Relaxed point defects in NdSrAlGeO6 (P42/m)

Each is one defect in a periodic cell, named by the atoms that it adds and removes. Nearby atoms may have rearranged, and its site needn't be the most stable one. Unless it was free, the lattice is the bulk crystal's, which may come from another functional.

One interstitial Ru atom (Al8Ge8Nd8O48RuSr8, charge +2, atomic moments summing to 1.9 μB), loosely relaxed in r2SCAN:
81
Lattice="-10.6888 0 0 0 -10.6888 0 -5.3444 -5.3444 7.5668" pbc="T T T"
O -4.074 -9.412 0.042
O -4.073 -4.075 0.049
O -6.662 -9.359 0.142
O -1.318 -9.418 0.119
O -1.32 -4.062 0.077
O -6.666 -4.002 0.112
Nd -11.158 -11.139 1.897
O -7.969 -10.833 1.886
O -2.826 -10.836 1.888
Nd -5.326 -10.705 1.891
Ru -9.356 -9.355 1.887
Sr -2.654 -8.034 1.885
O -10.695 -7.83 1.898
O -5.182 -7.825 1.895
Sr -7.555 -7.6 1.883
O -2.742 -5.448 1.888
Nd -10.661 -5.313 1.876
O -8.101 -5.307 1.896
Nd -5.246 -5.275 1.901
Sr -2.726 -2.772 1.877
O -10.669 -2.732 1.884
Sr -8.018 -2.692 1.898
O -5.296 -2.527 1.893
O -6.563 -9.425 3.645
O -11.909 -9.476 3.672
O -3.97 -9.324 3.736
O -11.918 -4.142 3.701
O -6.576 -4.083 3.673
O -3.992 -3.987 3.728
Ge -5.347 -13.353 3.79
O -12.113 -12.118 3.83
O -6.704 -12.059 3.85
Al -7.962 -10.752 3.839
Al -2.729 -10.69 3.829
O -9.262 -9.274 3.804
Ge -5.292 -8.008 3.803
Al -13.362 -5.348 3.794
Al -8.019 -5.295 3.806
O -9.33 -3.978 3.785
Ge -10.695 -2.718 3.823
O -9.497 -11.917 3.863
O -4.135 -11.922 3.938
Ge -10.77 -7.964 3.854
O -12.087 -6.71 3.861
O -9.468 -6.582 3.889
O -6.656 -6.647 3.879
O -4.091 -6.575 3.939
O -10.747 -13.491 5.689
O -5.394 -13.517 5.675
Sr -8.028 -13.352 5.669
Sr -13.374 -13.341 5.688
Nd -10.713 -10.682 5.69
Nd -5.367 -10.659 5.679
O -13.28 -10.588 5.675
O -7.962 -10.582 5.664
O -10.731 -8.191 5.68
O -5.378 -8.165 5.667
Sr -13.385 -8.013 5.688
Sr -8.017 -7.999 5.673
Nd -10.692 -5.308 5.673
Nd -5.387 -5.337 5.661
O -13.297 -5.221 5.674
O -7.963 -5.227 5.665
O -9.345 -12.007 7.41
O -9.393 -6.66 7.408
O -14.716 -14.703 7.528
Al -10.634 -13.35 7.548
Al -5.411 -13.31 7.498
O -14.703 -11.994 7.47
O -6.631 -11.971 7.501
O -11.916 -11.91 7.514
Ge -13.359 -10.642 7.547
Al -5.349 -8.066 7.517
O -6.691 -6.703 7.468
O -14.741 -6.632 7.473
O -11.949 -6.638 7.487
Ge -13.296 -5.404 7.502
Ge -8.068 -5.349 7.521
Ge -8.015 -10.699 7.553
O -14.757 -9.403 7.562
Al -10.689 -8.015 7.559

One interstitial Ru atom (Al8Ge8Nd8O48RuSr8, charge +4), loosely relaxed in r2SCAN:
81
Lattice="-10.6888 0 0 0 -10.6888 0 -5.3444 -5.3444 7.5668" pbc="T T T"
Ge -2.678 -10.672 0.006
O -1.322 -9.36 0.026
Al -5.337 -8.027 0.007
Ge -2.678 -5.344 0.033
Al -10.665 -2.687 0.005
Al -5.319 -2.68 0.039
O -4.181 -6.59 0.102
O -6.562 -4.195 0.08
O -9.348 -1.335 0.076
O -1.269 -1.275 0.111
O -6.935 -6.941 0.219
O -1.304 -6.636 0.227
O -6.607 -1.294 0.256
Ru -8.331 -8.293 0.502
O -8.168 -10.095 1.565
O -10.099 -8.186 1.565
Nd -10.69 -10.689 1.837
Nd -5.264 -10.693 1.918
O -2.788 -10.592 1.872
O -5.37 -8.229 1.944
Sr -2.711 -8.023 1.875
O -8.207 -5.358 1.907
Nd -10.68 -5.297 1.897
O -2.766 -5.202 1.888
O -10.604 -2.827 1.873
O -5.212 -2.799 1.893
Sr -8.006 -2.72 1.897
Sr -2.642 -2.649 1.857
Nd -5.254 -5.27 1.976
Sr -7.901 -7.918 2.83
O -11.909 -6.719 3.44
O -6.685 -11.92 3.482
O -11.977 -11.987 3.563
O -9.37 -11.892 3.603
O -11.877 -9.38 3.627
Ge -10.663 -13.322 3.742
Al -13.314 -10.681 3.747
O -3.945 -6.702 3.702
Al -13.313 -5.397 3.746
O -6.693 -3.968 3.749
Ge -5.386 -13.329 3.752
O -4.064 -11.967 3.76
Ge -5.21 -8.031 3.825
O -6.475 -6.48 3.775
Al -8.024 -5.213 3.812
O -11.939 -4.085 3.793
Al -7.996 -10.719 3.938
O -3.981 -9.414 3.937
Ge -10.691 -8.004 3.933
O -9.435 -6.579 3.948
O -4.097 -4.101 3.923
O -9.382 -3.981 3.923
O -6.589 -9.424 3.988
O -9.34 -9.34 4.089
Sr -13.318 -13.331 5.303
O -10.72 -13.102 5.636
O -5.587 -13.139 5.598
O -13.127 -5.649 5.584
Nd -5.43 -5.397 5.606
Sr -8.089 -13.388 5.674
O -7.94 -10.901 5.738
O -13.092 -10.751 5.652
Nd -10.65 -10.67 5.683
Nd -5.355 -10.68 5.657
Sr -13.367 -8.119 5.656
O -10.885 -7.904 5.746
O -5.325 -7.869 5.69
O -7.907 -5.363 5.692
Nd -10.646 -5.328 5.65
Sr -7.974 -7.988 5.891
O -14.748 -14.784 6.982
O -12.094 -14.653 7.285
O -14.667 -12.052 7.32
O -9.454 -14.737 7.432
Al -5.508 -13.329 7.404
O -14.723 -9.443 7.409
O -9.357 -9.37 7.409
Ge -13.314 -5.516 7.394
O -6.623 -9.4 7.516
Ge -13.355 -10.67 7.561
O -9.375 -6.637 7.558

One interstitial Ru atom (Al8Ge8Nd8O48RuSr8), loosely relaxed in r2SCAN:
81
Lattice="-10.6888 0 0 0 -10.6888 0 -5.3444 -5.3444 7.5668" pbc="T T T"
Ge -8.054 -10.689 0.003
Ge -2.638 -10.686 0.001
O -9.438 -9.427 0.015
O -3.863 -9.232 0.019
Al -10.689 -8.039 0.004
O -9.375 -6.655 0.003
O -4.056 -6.643 0.002
Ge -7.99 -5.344 0.002
Ge -2.702 -5.342 0.002
O -9.418 -4.073 0.011
O -4.092 -4.074 0.014
O -6.636 -4.043 0.001
O -1.317 -4.03 0.001
Al -5.347 -2.674 0.005
Al -0.003 -2.647 0
O -3.856 -1.46 0.008
O -9.409 -1.293 0.009
Nd -10.686 -5.345 1.801
Nd -10.698 -10.693 1.866
O -8.016 -10.691 1.92
O -2.659 -10.697 1.921
O -10.701 -8.045 1.878
Sr -8.007 -8.027 1.896
O -5.356 -8.023 1.927
Sr -2.682 -8.029 1.895
O -2.705 -5.353 1.873
O -7.976 -5.344 1.871
Nd -5.35 -5.349 1.868
Sr -8.006 -2.655 1.892
Sr -2.679 -2.656 1.897
O -10.69 -2.628 1.875
O -5.347 -2.639 1.929
Nd -5.353 -10.686 2.42
O -12.041 -6.692 3.706
O -9.382 -6.654 3.66
O -12.003 -4.039 3.668
O -9.343 -3.995 3.674
Ge -10.69 -13.323 3.75
O -12.009 -12.011 3.804
O -9.424 -11.951 3.788
Al -13.312 -10.69 3.82
Al -8.06 -10.687 3.819
O -11.947 -9.431 3.796
O -9.367 -9.371 3.777
Ge -10.688 -8.058 3.752
Ge -5.348 -7.974 3.819
O -6.669 -6.66 3.795
O -4.089 -6.599 3.776
Al -7.976 -5.344 3.752
Al -2.725 -5.341 3.75
O -6.612 -4.079 3.784
O -4.027 -4.019 3.769
Ge -5.347 -2.707 3.82
O -6.695 -12.037 3.898
O -4.032 -11.993 3.904
O -6.657 -9.375 3.912
O -3.994 -9.337 3.865
Nd -10.685 -5.344 5.156
O -10.689 -13.393 5.642
O -10.68 -8.005 5.643
O -13.375 -5.334 5.649
Sr -13.357 -13.374 5.675
Sr -8.029 -13.375 5.679
O -5.346 -13.401 5.696
O -13.333 -10.678 5.698
Nd -10.687 -10.68 5.703
O -8.06 -10.687 5.7
Sr -13.355 -8.003 5.676
Sr -8.028 -8.005 5.675
O -5.335 -7.985 5.693
O -8.022 -5.34 5.651
Nd -5.339 -5.337 5.704
Nd -5.352 -10.685 5.768
O -6.627 -14.738 7.56
O -12.178 -14.572 7.561
Al -10.689 -13.357 7.566
O -11.945 -11.957 7.555
O -6.619 -11.958 7.56
O -12.173 -6.798 7.55
O -6.598 -6.603 7.555
Ru -10.689 -5.344 7.561

One interstitial Ru atom (Al8Ge8Nd8O48RuSr8, charge +1, atomic moments summing to 1 μB), loosely relaxed in r2SCAN:
81
Lattice="-10.6888 0 0 0 -10.6888 0 -5.3444 -5.3444 7.5668" pbc="T T T"
Ru -5.346 -10.688 0.01
Ge -2.603 -10.684 0.001
O -9.427 -9.416 0.013
O -6.775 -9.26 0.002
O -3.921 -9.264 0.016
Al 0 -8.033 0.001
Al -5.343 -7.949 0.001
O -9.376 -6.655 0.006
O -4.049 -6.643 0.002
Ge -7.996 -5.345 0.002
Ge -2.696 -5.342 0.002
O -9.413 -4.067 0.01
O -4.082 -4.071 0.012
O -6.644 -4.044 0.001
Al -5.35 -2.738 0.003
Al -0.003 -2.653 0.004
O -3.916 -1.427 0.004
O -9.401 -1.301 0.009
Ge -8.088 -0.002 0.003
Nd -10.695 -5.346 1.781
Nd -10.688 -10.689 1.898
O -7.994 -10.691 1.908
O -2.668 -10.697 1.907
O -10.704 -8.046 1.873
Sr -8.013 -8.024 1.902
O -5.358 -8.021 1.929
Sr -2.689 -8.027 1.9
O -2.71 -5.355 1.871
O -7.971 -5.346 1.873
Nd -5.345 -5.347 1.896
Sr -8.008 -2.659 1.892
Sr -2.686 -2.664 1.905
O -10.693 -2.624 1.876
O -5.351 -2.64 1.927
Nd -5.336 -10.685 2.458
Ge -10.692 -13.319 3.749
Ge -10.689 -8.059 3.745
O -12.041 -6.693 3.691
O -9.376 -6.655 3.662
Al -7.972 -5.344 3.748
Al -2.72 -5.341 3.747
O -12.008 -4.029 3.664
O -9.355 -4.01 3.679
O -12.001 -11.996 3.791
O -9.416 -11.958 3.78
Al -13.317 -10.69 3.824
Al -8.065 -10.686 3.823
O -11.958 -9.426 3.786
O -9.376 -9.379 3.772
Ge -5.347 -7.971 3.826
O -6.66 -6.651 3.799
O -4.078 -6.604 3.786
O -6.621 -4.072 3.79
O -4.035 -4.034 3.78
Ge -5.345 -2.712 3.821
O -6.68 -12.019 3.89
O -4.03 -12 3.905
O -6.659 -9.377 3.907
O -3.997 -9.338 3.877
Nd -10.701 -5.345 5.108
O -10.686 -13.391 5.644
O -10.678 -8.01 5.641
Sr -13.351 -13.367 5.666
Sr -8.028 -13.371 5.679
O -5.343 -13.406 5.694
O -13.328 -10.675 5.699
Nd -10.691 -10.684 5.674
O -8.064 -10.684 5.698
Sr -13.348 -8.003 5.67
Sr -8.024 -8.006 5.669
O -5.332 -7.986 5.698
O -13.368 -5.333 5.664
O -8.043 -5.339 5.663
Nd -5.348 -5.342 5.673
Nd -5.342 -10.685 5.792
O -6.635 -14.729 7.562
O -11.955 -11.96 7.558
O -6.624 -11.963 7.561
O -6.661 -9.376 7.566
O -12.115 -6.767 7.556
O -6.609 -6.614 7.558

One interstitial Ru atom (Al8Ge8Nd8O48RuSr8, charge +3, atomic moments summing to 2.8 μB), loosely relaxed in r2SCAN:
81
Lattice="-10.6888 0 0 0 -10.6888 0 -5.3444 -5.3444 7.5668" pbc="T T T"
Ge -8.009 -0.147 0.002
O -6.641 -6.666 0.068
O -4.044 -6.635 0.15
O -1.276 -6.631 0.055
O -6.603 -1.29 0.054
O -4.034 -1.298 0.136
O -1.291 -1.296 0.054
O -9.369 -6.675 0.18
O -9.404 -1.3 0.161
Sr -2.661 -2.671 1.774
Nd -10.714 -10.686 1.906
Nd -5.323 -10.692 1.903
O -7.926 -10.516 1.863
O -2.599 -10.53 1.868
O -10.698 -8.188 1.911
O -5.419 -8.183 1.905
Sr -2.658 -7.996 1.896
Nd -10.732 -5.312 1.925
Nd -5.311 -5.309 1.92
O -7.923 -5.243 1.87
O -2.591 -5.246 1.872
O -10.706 -2.838 1.878
O -5.418 -2.829 1.878
Sr -8.011 -2.66 1.918
Sr -8.004 -8.027 2.57
O -11.951 -11.967 3.62
O -9.373 -11.97 3.621
O -4.043 -11.98 3.563
O -4.023 -6.668 3.634
O -6.632 -11.973 3.714
Al -2.664 -10.645 3.746
O -12.018 -6.685 3.726
O -9.455 -6.558 3.731
O -4.083 -4.104 3.75
Ge -10.626 -2.666 3.748
Al -8.005 -10.733 3.814
Ge -10.731 -8.023 3.811
Ge -5.291 -8.022 3.809
O -6.585 -6.583 3.806
Al -2.666 -5.407 3.752
Al -8.002 -5.282 3.807
O -11.901 -4.132 3.828
O -9.339 -4.004 3.837
Ge -5.378 -2.667 3.751
O -11.985 -9.408 3.938
O -9.407 -9.411 3.935
O -4.037 -9.405 3.85
O -6.646 -4.021 3.925
O -6.626 -9.396 3.998
Sr -13.353 -13.353 4.985
O -10.662 -13.187 5.648
Sr -13.346 -8.026 5.642
Nd -10.626 -5.38 5.634
Nd -5.357 -5.377 5.639
Sr -8.01 -13.378 5.664
O -5.248 -13.198 5.655
O -13.427 -10.864 5.697
O -8.074 -10.846 5.691
Nd -10.642 -10.688 5.653
Nd -5.347 -10.688 5.657
O -10.649 -7.853 5.681
O -5.254 -7.856 5.681
O -13.439 -5.443 5.69
O -8.076 -5.445 5.688
Sr -8.008 -8.021 5.786
O -11.991 -14.701 7.378
O -6.626 -14.744 7.41
O -11.954 -9.388 7.4
O -6.634 -9.392 7.424
O -14.717 -14.711 7.495
O -9.395 -14.748 7.501
O -14.753 -9.397 7.501
O -9.378 -9.393 7.51
Ru -13.353 -13.36 7.563
Al -10.546 -13.359 7.561
Al -5.468 -13.364 7.565
Ge -8.007 -10.691 7.563
Ge -13.347 -10.541 7.558
Al -10.669 -8.017 7.564
Al -5.344 -8.016 7.561
Ge -8.007 -5.342 7.563
